Relaxed structures from a DFT study of CCHCHC adsorbed on W(110)

They can include metastable forms and reference structures, such as a clean host or a free molecule. Learned potentials proposed many of the starting structures, and made any amorphous part.

A slab (C4H2W64), relaxed in rev-vdW-DF2 with the first 32 atoms held:
70
Lattice="10.9878 0 0 -3.6626 10.3594 0 0 0 22.5" pbc="T T F"
W 0 0 6
W 2.747 0 6
W 5.494 0 6
W 8.241 0 6
W -0.916 2.59 6
W 1.831 2.59 6
W 4.578 2.59 6
W 7.325 2.59 6
W -1.831 5.18 6
W 0.916 5.18 6
W 3.663 5.18 6
W 6.41 5.18 6
W -2.747 7.769 6
W 0 7.769 6
W 2.747 7.769 6
W 5.494 7.769 6
W 0.916 1.295 8.243
W 3.663 1.295 8.243
W 6.41 1.295 8.243
W 9.156 1.295 8.243
W 0 3.885 8.243
W 2.747 3.885 8.243
W 5.494 3.885 8.243
W 8.241 3.885 8.243
W -0.916 6.475 8.243
W 1.831 6.475 8.243
W 4.578 6.475 8.243
W 7.325 6.475 8.243
W -1.831 9.064 8.243
W 0.916 9.064 8.243
W 3.663 9.064 8.243
W 6.41 9.064 8.243
W 0.035 0.018 10.463
W 2.771 0.017 10.461
W -0.918 2.598 10.485
W 1.831 2.598 10.496
W 4.584 2.583 10.492
W 7.328 2.584 10.484
W 0.902 5.188 10.494
W 3.649 5.159 10.469
W 6.392 5.156 10.465
W 9.14 5.192 10.502
W -2.751 7.781 10.496
W -0.009 7.781 10.507
W 2.754 7.763 10.5
W 5.497 7.759 10.499
W 1.85 10.348 10.498
W 4.588 10.358 10.495
W 0.923 1.296 12.633
W 3.662 1.271 12.647
W 9.148 1.317 12.642
W 2.754 3.882 12.643
W 5.5 3.854 12.637
W 1.818 6.477 12.647
W 6.422 1.28 12.665
W -0.003 3.9 12.658
W 8.237 3.875 12.666
W 7.319 6.385 12.749
W -0.901 6.464 12.686
W 4.575 6.461 12.671
W -1.83 9.061 12.748
W 0.933 9.051 12.667
W 6.445 9.127 12.655
W 3.681 9.063 12.776
C 5.083 8.127 13.999
C 7.946 8.075 14.047
C 5.781 7.166 14.816
C 7.23 7.194 14.912
H 5.252 6.53 15.54
H 7.718 6.602 15.693

A slab (C4H2W64), relaxed in rev-vdW-DF2 with the first 32 atoms held:
70
Lattice="10.9878 0 0 -3.6626 10.3594 0 0 0 22.5" pbc="T T F"
W 0 0 6
W 2.747 0 6
W 5.494 0 6
W 8.241 0 6
W -0.916 2.59 6
W 1.831 2.59 6
W 4.578 2.59 6
W 7.325 2.59 6
W -1.831 5.18 6
W 0.916 5.18 6
W 3.663 5.18 6
W 6.41 5.18 6
W -2.747 7.769 6
W 0 7.769 6
W 2.747 7.769 6
W 5.494 7.769 6
W 0.916 1.295 8.243
W 3.663 1.295 8.243
W 6.41 1.295 8.243
W 9.156 1.295 8.243
W 0 3.885 8.243
W 2.747 3.885 8.243
W 5.494 3.885 8.243
W 8.241 3.885 8.243
W -0.916 6.475 8.243
W 1.831 6.475 8.243
W 4.578 6.475 8.243
W 7.325 6.475 8.243
W -1.831 9.064 8.243
W 0.916 9.064 8.243
W 3.663 9.064 8.243
W 6.41 9.064 8.243
W -0.001 0.008 10.496
W 8.239 0.008 10.485
W 1.817 2.569 10.469
W 4.561 2.566 10.465
W 7.309 2.602 10.502
W 10.059 2.598 10.494
W 0.923 5.173 10.5
W 3.666 5.169 10.499
W 6.406 5.191 10.496
W 9.147 5.191 10.507
W -2.723 7.786 10.461
W 0.019 7.758 10.498
W 2.757 7.767 10.495
W 5.528 7.788 10.463
W -0.91 10.352 10.492
W 1.834 10.353 10.484
W 0.922 1.292 12.643
W 3.669 1.264 12.637
W -0.014 3.887 12.647
W -1.832 9.041 12.647
W 3.654 9.086 12.642
W 6.417 9.066 12.633
W 6.405 1.284 12.666
W 9.154 1.31 12.658
W 5.488 3.794 12.749
W 2.743 3.87 12.67
W 8.255 3.874 12.686
W -0.897 6.461 12.667
W 4.614 6.537 12.655
W 7.327 6.471 12.748
W 0.928 9.049 12.665
W 1.85 6.473 12.777
C 3.253 5.535 13.999
C 6.116 5.485 14.047
C 3.952 4.572 14.811
C 5.401 4.603 14.911
H 3.423 3.931 15.531
H 5.888 4.011 15.693

A slab (C4H2W64), relaxed in rev-vdW-DF2 with the first 32 atoms held:
70
Lattice="10.9878 0 0 -3.6626 10.3594 0 0 0 22.5" pbc="T T F"
W 0 0 6
W 2.747 0 6
W 5.494 0 6
W 8.241 0 6
W -0.916 2.59 6
W 1.831 2.59 6
W 4.578 2.59 6
W 7.325 2.59 6
W -1.831 5.18 6
W 0.916 5.18 6
W 3.663 5.18 6
W 6.41 5.18 6
W -2.747 7.769 6
W 0 7.769 6
W 2.747 7.769 6
W 5.494 7.769 6
W 0.916 1.295 8.243
W 3.663 1.295 8.243
W 6.41 1.295 8.243
W 9.156 1.295 8.243
W 0 3.885 8.243
W 2.747 3.885 8.243
W 5.494 3.885 8.243
W 8.241 3.885 8.243
W -0.916 6.475 8.243
W 1.831 6.475 8.243
W 4.578 6.475 8.243
W 7.325 6.475 8.243
W -1.831 9.064 8.243
W 0.916 9.064 8.243
W 3.663 9.064 8.243
W 6.41 9.064 8.243
W -0.902 2.633 10.45
W 0.016 0.044 10.455
W 8.258 0 10.493
W 1.842 2.587 10.491
W 4.599 2.562 10.496
W 7.336 2.587 10.509
W 3.643 5.138 10.453
W 0.904 5.184 10.491
W 6.397 5.186 10.503
W 9.129 5.207 10.503
W 2.74 7.737 10.473
W -0.009 7.771 10.495
W 5.477 7.779 10.493
W 8.217 7.792 10.508
W 1.865 10.333 10.516
W -0.899 10.357 10.491
W 0.928 1.309 12.637
W -0.017 3.895 12.641
W 2.739 3.857 12.644
W 4.519 6.34 12.637
W 1.802 6.449 12.639
W 3.697 1.279 12.664
W 6.442 1.263 12.708
W 9.184 1.365 12.707
W 5.505 3.832 12.661
W 8.21 3.937 12.658
W -0.968 6.489 12.663
W 7.241 6.546 12.748
W 0.928 9.043 12.665
W -1.825 9.081 12.655
W 6.443 9.188 12.681
W 3.657 8.949 12.787
C 5.523 7.749 13.89
C 8.35 0.089 14.018
C 4.6 8.168 14.926
C 4.202 9.534 15.004
H 4.15 7.452 15.624
H 3.464 9.835 15.754
